Relaxed structures from a DFT study of a free-standing 0.96 nm diameter [111] nanowire of RuAl (Pm-3m); 28 atoms per repeat

They can include metastable forms, forms that only their symmetry keeps from distorting, and reference structures, such as a clean host or a free molecule. Many lattices were held, and may come from another functional.

A wire (14 Al and 14 Ru atoms), relaxed in PBEsol:
28
Lattice="5.1668 0 0 0 19.8 0 0 -9.9 17.1473" pbc="T F F"
Al 4.308 4.35 5.435
Al 2.665 2.042 5.492
Ru 1.719 4.383 5.453
Al 0.751 6.743 5.468
Ru 3.345 6.719 5.509
Ru 0.053 1.991 5.568
Ru 1.669 0.868 7.514
Ru 5.147 5.543 7.547
Al 2.561 5.552 7.53
Ru 1.719 7.936 7.504
Al 4.308 7.968 7.524
Al 4.224 0.827 7.596
Al 0.861 3.2 7.563
Ru 3.445 3.215 7.572
Al 2.581 1.932 9.623
Ru 0.003 1.964 9.643
Al 4.328 4.348 9.617
Ru 1.742 4.357 9.6
Al 0.861 6.7 9.584
Ru 3.445 6.685 9.575
Ru 0.053 9.032 9.633
Al 2.665 9.073 9.552
Ru 3.544 3.181 11.638
Ru 1.669 7.909 11.579
Al 0.971 3.157 11.68
Ru 0.003 5.517 11.694
Al 2.581 5.55 11.712
Al 4.224 7.859 11.656

A wire (14 Al and 14 Ru atoms), relaxed in r2SCAN:
28
Lattice="5.1668 0 0 0 19.8 0 0 -9.9 17.1473" pbc="T F F"
Ru 1.73 4.378 5.428
Ru 0.029 1.97 5.522
Al 2.64 2.036 5.523
Al 4.317 4.355 5.471
Al 0.777 6.73 5.49
Ru 3.383 6.742 5.469
Ru 1.694 0.816 7.518
Al 0.862 3.165 7.544
Al 2.579 5.566 7.506
Al 4.317 7.934 7.537
Ru 1.73 7.96 7.496
Al 4.25 0.851 7.577
Ru 3.445 3.215 7.572
Ru 0.003 5.535 7.56
Al 2.568 1.965 9.609
Al 4.309 4.335 9.639
Ru 1.719 4.365 9.587
Al 0.862 6.734 9.604
Ru 3.445 6.685 9.575
Al 2.64 9.049 9.572
Ru 0.029 9.083 9.628
Ru 5.156 1.941 9.653
Ru 1.694 7.931 11.626
Al 4.25 7.863 11.625
Al 0.95 3.17 11.657
Ru 3.51 3.159 11.676
Al 2.568 5.546 11.676
Ru 5.156 5.519 11.719

A wire (14 Al and 14 Ru atoms, net moment 5.5 μB), relaxed in r2SCAN:
28
Lattice="5.1668 0 0 0 19.8 0 0 -9.9 17.1473" pbc="T F F"
Ru 1.752 4.377 5.421
Ru 0.07 1.945 5.546
Al 2.674 2.04 5.482
Al 4.342 4.332 5.45
Al 0.791 6.727 5.496
Ru 3.389 6.727 5.496
Ru 1.653 0.825 7.483
Al 2.56 5.556 7.524
Ru 1.752 7.967 7.493
Al 4.342 7.964 7.547
Al 4.216 0.818 7.6
Al 0.862 3.183 7.554
Ru 3.445 3.194 7.56
Ru 5.149 5.539 7.553
Al 2.674 9.082 9.548
Al 2.544 1.935 9.599
Al 4.328 4.344 9.623
Ru 1.74 4.36 9.595
Al 0.862 6.716 9.594
Ru 3.445 6.706 9.587
Ru 5.134 1.934 9.656
Ru 0.07 9.074 9.662
Ru 1.653 7.957 11.601
Al 0.934 3.173 11.652
Ru 3.502 3.173 11.651
Ru 5.134 5.521 11.727
Al 2.544 5.57 11.698
Al 4.217 7.859 11.665
